Relaxed crystal structures

LaAu3O6 (C2/c), relaxed in r2SCAN:
{"group": "C2/c", "cell": {"a": 8.715, "b": 10.132, "c": 13.879, "beta": 107.84}, "sites": [["La", "8f", 0.1671, 0.6249, 0.0939], ["Au", "4a", 0, 0, 0], ["Au", "8f", 0.6755, -0.0037, 0.3349], ["Au", "8f", 0.0726, 0.2475, 0.1632], ["Au", "4c", 0.25, 0.25, 0], ["O", "8f", 0.9548, 0.0779, 0.12], ["O", "8f", 0.644, 0.0723, 0.464], ["O", "8f", 0.3223, 0.0761, 0.7983], ["O", "8f", 0.0232, 0.1821, 0.9503], ["O", "8f", 0.7113, 0.1667, 0.2733], ["O", "8f", 0.3529, 0.1748, 0.599]]}

LaAu3O6 (P-3m1), relaxed in r2SCAN:
{"group": "P-3m1", "cell": {"a": 6.565, "c": 4.087}, "sites": [["La", "1a", 0, 0, 0], ["Au", "3f", 0.5, 0, 0.5], ["O", "6i", 0.1869, 0.8131, 0.2874]]}

LaAu3O6 (P21/m), relaxed in r2SCAN:
{"group": "P2_1/m", "cell": {"a": 3.842, "b": 6.608, "c": 11.224, "beta": 89.77}, "sites": [["La", "2e", 0.4106, 0.25, 0.2455], ["Au", "2a", 0, 0, 0], ["Au", "2c", 0, 0, 0.5], ["Au", "2e", 0.8965, 0.25, 0.7374], ["O", "2e", 0.2827, 0.25, 0.0281], ["O", "2e", 0.8801, 0.25, 0.4071], ["O", "4f", 0.0935, 1.0031, 0.8244], ["O", "4f", 0.3309, 0.5491, 0.3662]]}

LaAu3O6 (C2/c), relaxed in r2SCAN:
{"group": "C2/c", "cell": {"a": 19.653, "b": 10.135, "c": 6.232, "beta": 108.32}, "sites": [["La", "8f", 0.3419, 0.6369, 0.607], ["Au", "4a", 0, 0, 0], ["Au", "8f", 0.3261, 0.0048, 0.3252], ["Au", "8f", 0.0888, 0.2531, 0.3258], ["Au", "4d", 0.25, 0.25, 0.5], ["O", "8f", 0.0957, 0.0754, 0.1745], ["O", "8f", 0.4158, 0.0786, 0.5261], ["O", "8f", 0.7697, 0.0727, 0.88], ["O", "8f", 0.9467, 0.1711, 0.9354], ["O", "8f", 0.2752, 0.1786, 0.2335], ["O", "8f", 0.6297, 0.1729, 0.5948]]}

LaAg3O6 (P21/m), relaxed in r2SCAN:
{"group": "P2_1/m", "cell": {"a": 3.708, "b": 6.632, "c": 11.138, "beta": 90}, "sites": [["La", "2e", 0.4146, 0.25, 0.2468], ["Ag", "2a", 0, 0, 0], ["Ag", "2c", 0, 0, 0.5], ["Ag", "2e", 0.8742, 0.25, 0.7343], ["O", "2e", 0.2993, 0.25, 0.0242], ["O", "2e", 0.8975, 0.25, 0.4052], ["O", "4f", 0.079, 0.0032, 0.8224], ["O", "4f", 0.3633, 0.5524, 0.3718]]}
